Relaxed point defects in ZnInGeAs3 (Cm)

Each is one defect in a periodic cell, named by the atoms that it adds and removes. Nearby atoms may have rearranged, and its site needn't be the most stable one. Unless it was free, the lattice is the bulk crystal's, which may come from another functional.

Ge in place of one Zn atom (As24Ge9In8Zn7, charge +2), relaxed in r2SCAN+rVV10:
48
Lattice="2.4732 8.1638 -5.2507 2.4732 -8.1638 -5.2507 -11.0573 0 -5.2352" pbc="T T T"
As -3.051 -2.07 -12.613
As -3.057 2.059 -12.62
Ge -5.444 -1.997 -12.394
Ge -5.45 1.997 -12.392
As -6.181 -4.04 -11.147
As -6.193 -0.002 -11.118
As -6.179 4.041 -11.14
Zn -1.819 -2.036 -10.488
Zn -8.575 0.001 -10.5
Zn -1.823 2.04 -10.497
As -9.077 -6.089 -9.301
As -2.304 -4.066 -9.291
As -9.06 -2.05 -9.301
As -2.296 0.003 -9.303
As -9.059 2.048 -9.3
As -2.304 4.064 -9.288
As -9.071 6.091 -9.303
In -4.874 -4.046 -8.832
In 1.833 -2.018 -8.848
In -4.863 -0.005 -8.818
In 1.829 2.007 -8.848
In -4.871 4.036 -8.827
As 1.203 -4.074 -7.376
As 1.205 4.064 -7.377
As -5.566 -2.028 -7.326
As 1.198 -0.006 -7.342
As -5.568 2.015 -7.326
Ge -1.212 -4.067 -7.156
Ge -7.974 -2.097 -7.167
Ge -1.219 -0.002 -7.155
Ge -7.974 2.091 -7.165
Ge -1.209 4.064 -7.154
As -1.917 -6.109 -5.888
As -1.927 -2.034 -5.88
As -8.625 -0.004 -5.852
As -1.922 2.032 -5.879
As -1.915 6.109 -5.889
Zn 2.509 -4.053 -5.328
Ge -11.038 -0.001 -5.26
Zn 2.51 4.052 -5.328
Zn -4.3 -2.063 -5.225
Zn -4.294 2.065 -5.23
As -4.713 0.002 -4.045
In -0.569 -2.1 -3.62
In -0.567 2.092 -3.617
In -7.283 -0.007 -3.51
As -1.248 -0.005 -2.146
Ge -3.697 0 -1.858

Ge in place of one In atom (As24Ge9In7Zn8, charge -1), relaxed in r2SCAN+rVV10:
48
Lattice="2.4732 8.1638 -5.2507 2.4732 -8.1638 -5.2507 -11.0573 0 -5.2352" pbc="T T T"
Zn -6.057 -0.018 -15.66
As -3.073 1.892 -12.676
As -3.118 -1.868 -12.634
Ge -5.518 -2.078 -12.354
Ge -5.48 2.046 -12.379
As -6.278 -4.142 -11.097
As -6.202 0.006 -11.137
As -6.198 4.11 -11.08
Zn -1.819 -2.014 -10.538
Zn -8.568 -0.003 -10.506
Zn -1.81 2.019 -10.543
Zn -8.587 4.064 -10.473
As -2.329 -4.05 -9.337
As -9.05 -2.032 -9.278
As -2.304 0.005 -9.283
As -9.066 2.014 -9.273
As -2.314 4.058 -9.318
As -9.079 6.096 -9.261
As -9.101 -6.155 -9.244
In 1.865 -2.055 -8.859
In -4.909 -4.152 -8.84
In -4.889 0.009 -8.842
In 1.854 2.019 -8.838
In -4.884 4.189 -8.781
As 1.205 -4.1 -7.376
As -5.564 -2.067 -7.387
As 1.178 -0.025 -7.358
As -5.566 2.075 -7.381
As 1.252 4.097 -7.381
Ge -1.211 -4.078 -7.181
Ge -1.163 4.085 -7.18
Ge -7.978 -2.028 -7.112
Ge -1.233 -0.004 -7.132
Ge -7.981 2.022 -7.114
As -1.897 -6.133 -5.916
As -1.926 -2.042 -5.877
As -1.894 2.061 -5.899
As -1.912 6.125 -5.917
As -8.605 -0.001 -5.781
Zn -4.308 -2.088 -5.285
Zn -4.27 2.113 -5.297
Zn 2.392 -4.121 -5.221
As -4.567 0.026 -4.167
In -0.575 -2.008 -3.601
Ge -7.166 -0.024 -3.605
In -0.592 2.01 -3.588
Ge -3.634 -0.007 -1.952
As -1.207 -0.008 -2.049

In in place of one As atom (As23Ge8In9Zn8, charge -2), loosely relaxed in r2SCAN+rVV10:
48
Lattice="2.4732 8.1638 -5.2507 2.4732 -8.1638 -5.2507 -11.0573 0 -5.2352" pbc="T T T"
Zn -6.105 -0.001 -15.712
Ge -5.46 2.07 -12.454
Ge -5.453 -2.053 -12.449
As -6.168 -4.046 -11.161
In -6.38 0.006 -11.186
As -6.152 4.059 -11.153
Zn -8.533 4.018 -10.57
Zn -1.822 -1.986 -10.538
Zn -1.824 1.995 -10.548
As -9.002 -6.042 -9.377
As -8.996 6.045 -9.371
As -2.262 -4.035 -9.291
As -2.424 0.01 -9.31
As -2.243 4.04 -9.29
As -9.111 -2.087 -9.217
As -9.122 2.091 -9.215
In -4.847 -4.008 -8.874
In -4.825 4.009 -8.87
In 1.98 -2.008 -8.842
In -5.01 -0.005 -8.84
In 1.977 1.995 -8.83
As -5.509 -6.052 -7.427
As 1.181 -4.033 -7.39
As 1.193 4.024 -7.38
As -5.503 6.053 -7.426
As -5.545 -2.048 -7.28
Ge -1.155 -0.001 -7.27
As 1.306 -0.012 -7.278
As -5.551 2.045 -7.296
Ge -1.22 -4.045 -7.122
Ge -7.963 -2.052 -7.092
Ge -7.969 2.063 -7.092
Ge -1.209 4.046 -7.118
As -1.887 -6.137 -5.858
As -1.91 -1.995 -5.88
As -8.664 0.006 -5.871
As -1.912 1.995 -5.882
As -1.888 6.137 -5.861
Zn 2.508 -4.015 -5.345
Zn -4.282 -2.05 -5.189
Zn -4.289 2.067 -5.209
Zn 2.326 0.007 -5.068
As -4.768 0.012 -4.028
In -0.62 -2.075 -3.567
In -7.354 0.002 -3.563
In -0.63 2.06 -3.565
As -1.256 -0.008 -2.103
Ge -3.664 0.001 -1.897

In in place of one As atom (As23Ge8In9Zn8, charge -1, atomic moments summing to 0.5 μB), loosely relaxed in r2SCAN+rVV10:
48
Lattice="2.4732 8.1638 -5.2507 2.4732 -8.1638 -5.2507 -11.0573 0 -5.2352" pbc="T T T"
As -3.09 -2.085 -12.658
As -3.084 2.083 -12.655
Ge -5.52 -2.085 -12.45
Ge -5.516 2.093 -12.452
As -6.173 -4.092 -11.163
As -6.162 4.099 -11.157
In -6.258 0.004 -11.081
Zn -8.537 4.063 -10.58
Zn -1.842 -2.01 -10.543
Zn -1.834 2.015 -10.544
As -9.033 -6.065 -9.375
As -9.036 6.069 -9.371
As -2.275 -4.043 -9.29
As -2.352 0.006 -9.3
As -2.264 4.048 -9.286
As -9.068 -2.103 -9.244
As -9.064 2.1 -9.25
In -4.859 -4.046 -8.866
In 1.937 -2.024 -8.879
In 1.941 2.021 -8.869
In -4.845 4.047 -8.862
In -4.926 0.003 -8.701
As 1.197 -4.04 -7.398
As 1.201 4.04 -7.393
As -5.527 -2.082 -7.269
As 1.275 -0.007 -7.34
As -5.527 2.084 -7.267
Ge -1.164 0.002 -7.208
Ge -1.208 -4.058 -7.141
Ge -7.942 -2.037 -7.104
Ge -7.944 2.04 -7.106
Ge -1.203 4.061 -7.134
As -1.908 -6.129 -5.885
As -1.892 -2.012 -5.879
As -8.657 0.004 -5.881
As -1.888 2.016 -5.874
As -1.913 6.137 -5.89
Zn 2.51 -4.059 -5.35
Zn -4.264 -2.053 -5.181
Zn -11.045 0 -5.231
Zn -4.262 2.06 -5.184
Zn 2.254 -0.005 -5.093
As -4.777 0.004 -4.035
In -0.595 -2.057 -3.576
In -7.364 0 -3.563
In -0.588 2.057 -3.573
As -1.254 -0.001 -2.115
Ge -3.667 0.003 -1.91

In in place of one Zn atom (As24Ge8In9Zn7, charge +1), loosely relaxed in r2SCAN+rVV10:
48
Lattice="2.4732 8.1638 -5.2507 2.4732 -8.1638 -5.2507 -11.0573 0 -5.2352" pbc="T T T"
As -3.076 -2.055 -12.597
As -3.076 2.043 -12.596
Ge -5.476 -2.049 -12.359
Ge -5.476 2.044 -12.359
As -6.174 -4.091 -11.107
As -6.198 -0.002 -11.12
As -6.174 4.091 -11.107
Zn -8.551 -4.037 -10.532
Zn -1.821 -2.036 -10.489
Zn -8.574 0.002 -10.499
Zn -1.821 2.041 -10.489
Zn -8.553 4.039 -10.533
As -2.281 -4.09 -9.308
As -9.053 -2.029 -9.295
As -2.292 0.001 -9.297
As -9.052 2.031 -9.294
As -2.283 4.093 -9.308
As -9.113 -5.993 -9.217
As -9.111 5.995 -9.218
In -4.844 -4.095 -8.825
In 1.827 -2.049 -8.828
In -4.863 -0.006 -8.835
In 1.824 2.039 -8.83
In -4.846 4.083 -8.825
As 1.195 -4.098 -7.356
As -5.53 -2.053 -7.366
As 1.205 -0.005 -7.351
As -5.531 2.039 -7.366
As 1.194 4.086 -7.356
Ge -1.215 -4.095 -7.16
Ge -7.932 -2.074 -7.173
Ge -1.207 -0.002 -7.155
Ge -7.933 2.069 -7.17
Ge -1.216 4.09 -7.16
As -1.92 -6.128 -5.889
As -1.911 -2.05 -5.9
As -8.534 -0.002 -5.891
As -1.912 2.049 -5.899
As -1.92 6.125 -5.887
Zn -4.285 -2.036 -5.256
Zn -4.285 2.037 -5.255
As -4.772 0 -4.055
In -0.57 -2.1 -3.635
In -0.569 2.09 -3.636
In -7.324 -0.005 -3.533
As -1.314 -0.005 -2.26
Ge -3.706 -0.003 -1.909
In -0.007 0.002 -0.016

Ge in place of one In atom (As48Ge17In15Zn16, charge +1), relaxed in r2SCAN+rVV10:
96
Lattice="4.9464 8.1638 -10.5014 -4.9464 8.1638 10.5014 11.0573 8.1638 5.2352" pbc="T T T"
As 8.003 10.131 -7.467
Ge 5.556 10.167 -7.2
As 4.848 8.163 -5.893
As 4.88 12.225 -5.917
As 11.625 14.287 -5.899
Zn 2.484 12.244 -5.245
As 1.984 6.123 -4.056
As 1.984 10.199 -4.057
As 8.742 12.238 -4.099
In 6.172 8.163 -3.593
In 6.175 12.231 -3.605
In 12.927 14.28 -3.594
As 5.484 6.125 -2.12
As 5.484 10.203 -2.119
As 12.242 12.247 -2.106
As 5.509 14.281 -2.13
As 12.244 16.328 -2.13
Ge 3.079 6.136 -1.917
Ge 3.078 10.189 -1.917
Ge 9.827 12.236 -1.938
Ge 3.118 14.265 -1.882
Ge 9.837 16.328 -1.926
As 9.144 10.199 -0.654
As 9.121 14.294 -0.651
As 9.12 18.361 -0.651
As 2.378 4.095 -0.645
As 2.361 8.163 -0.636
As 2.377 12.231 -0.645
As 2.441 16.327 -0.527
Zn 6.763 6.13 -0.022
Zn 6.762 10.192 -0.021
Zn 6.726 14.288 -0.006
Zn 0.004 16.325 0.008
Zn 13.512 16.324 -0.028
As -0.504 2.044 1.179
As -0.498 6.122 1.181
As 6.292 8.161 1.196
As -0.498 10.2 1.182
As 6.297 12.235 1.184
As -0.504 14.279 1.178
As 6.109 16.324 1.221
In 3.728 4.095 1.615
In 3.713 8.164 1.649
In 10.476 10.211 1.632
In 3.727 12.233 1.616
In 10.464 14.278 1.631
In 10.464 18.378 1.63
Ge 3.667 16.327 1.675
As 3.056 14.362 3.035
As 3.022 6.109 3.123
As 9.821 8.164 3.113
As 3.022 10.22 3.124
As 9.787 12.245 3.113
As 9.729 16.329 3.071
As 9.787 20.412 3.114
Ge 0.614 6.118 3.317
Ge 7.404 8.162 3.337
Ge 0.614 10.207 3.317
Ge 7.384 12.24 3.331
Ge 0.608 14.321 3.301
Ge 7.383 20.414 3.329
Ge 7.322 16.327 3.355
As -0.087 8.163 4.593
As 6.679 10.203 4.603
As -0.068 12.266 4.584
As 6.673 14.274 4.615
As 6.673 18.381 4.615
Zn 4.29 6.126 5.227
Zn -2.468 8.161 5.249
Zn 4.291 10.199 5.227
Zn 11.047 12.248 5.217
Zn 4.288 14.31 5.207
Zn 11.015 16.326 5.193
Zn 4.288 18.346 5.208
Zn 11.047 20.401 5.219
Zn -2.463 12.244 5.255
As 3.803 8.163 6.43
As 3.797 12.253 6.402
As 3.798 16.328 6.434
As -2.939 6.133 6.478
As -2.939 10.19 6.477
In 1.228 8.163 6.888
In 7.98 10.211 6.907
In 1.23 12.259 6.895
In 7.99 14.28 6.915
In 7.99 18.374 6.915
As 0.562 10.21 8.37
As 7.296 12.245 8.396
As 7.312 16.328 8.384
Ge -1.83 10.224 8.618
Ge 4.881 12.254 8.563
Ge 4.906 16.328 8.572
As 4.198 14.292 9.847
Zn 1.778 10.195 10.493
As 1.352 12.25 11.683
In 5.53 14.28 12.134

In in place of one Ge atom (As48Ge15In17Zn16, charge -1), relaxed in r2SCAN+rVV10:
96
Lattice="4.9464 8.1638 -10.5014 -4.9464 8.1638 10.5014 11.0573 8.1638 5.2352" pbc="T T T"
As 7.987 10.193 -7.369
Ge 5.58 10.202 -7.179
As 4.872 8.166 -5.898
As 4.874 12.246 -5.914
As 11.639 14.312 -5.899
Zn 2.488 8.164 -5.253
Zn 9.252 14.289 -5.258
Zn 9.237 10.245 -5.242
Zn 2.501 12.253 -5.249
As 2.043 6.112 -4.055
As 2.044 10.216 -4.055
As 8.733 12.27 -4.035
In 6.203 8.165 -3.604
In 6.162 12.245 -3.608
In 12.95 14.288 -3.597
As 5.479 14.275 -2.15
As 5.523 6.127 -2.12
As 5.524 10.204 -2.119
As 12.267 12.267 -2.096
As 12.265 16.329 -2.119
Ge 3.119 6.127 -1.907
Ge 3.12 10.2 -1.906
Ge 9.858 12.259 -1.906
Ge 3.08 14.291 -1.919
Ge 9.855 16.327 -1.909
As 9.165 10.202 -0.652
As 2.351 16.328 -0.656
As 2.399 4.084 -0.637
As 2.453 8.164 -0.611
As 2.399 12.244 -0.638
As 9.156 14.291 -0.622
As 9.156 18.365 -0.622
Zn 0.006 4.091 -0.015
Zn 0.072 8.165 -0.007
Zn 6.782 10.212 -0.008
Zn 0.007 12.236 -0.015
Zn 6.749 14.284 -0.05
As 6.221 16.329 1.056
As -0.476 2.045 1.186
As -0.472 6.133 1.193
As 6.321 8.163 1.19
As -0.473 10.195 1.193
As 6.3 12.252 1.193
As -0.477 14.281 1.187
In 10.478 10.214 1.646
In 3.71 16.328 1.612
In 3.727 4.072 1.658
In 3.76 8.164 1.673
In 3.727 12.257 1.658
In 10.525 14.301 1.656
In 10.526 18.358 1.655
As 3.044 6.121 3.131
As 9.795 8.166 3.111
As 3.043 10.209 3.13
As 9.793 12.252 3.117
As 3.04 14.301 3.132
As 9.942 16.331 3.123
As 9.794 20.407 3.117
Ge 0.635 6.126 3.327
Ge 7.395 8.165 3.338
Ge 0.635 10.203 3.327
Ge 0.634 14.292 3.323
In 7.377 16.33 3.338
Ge 7.381 12.217 3.352
Ge 7.382 20.44 3.351
As -0.073 8.165 4.608
As 6.692 10.181 4.604
As -0.071 12.249 4.586
As 6.659 14.147 4.663
As 6.658 18.511 4.664
Zn 11.038 8.162 5.221
Zn 4.305 10.203 5.242
Zn -2.444 12.242 5.25
Zn 4.292 14.243 5.257
As -2.954 6.128 6.438
As 3.814 8.164 6.446
As -2.953 10.203 6.437
As 3.835 16.326 6.42
As 3.788 12.221 6.467
In 1.239 8.164 6.908
In 8.004 10.204 6.905
In 1.216 12.249 6.893
In 8 14.246 6.904
In 8 18.411 6.905
As 0.532 10.219 8.349
As 7.335 16.329 8.349
As 7.322 12.227 8.407
Ge -1.866 10.2 8.582
Ge 4.913 12.232 8.596
Ge 4.928 16.327 8.569
As 4.219 14.29 9.85
Zn 1.802 10.209 10.448
Zn 1.835 14.279 10.492
Zn 8.591 16.329 10.464
As 1.354 12.24 11.694
In 5.531 14.28 12.148
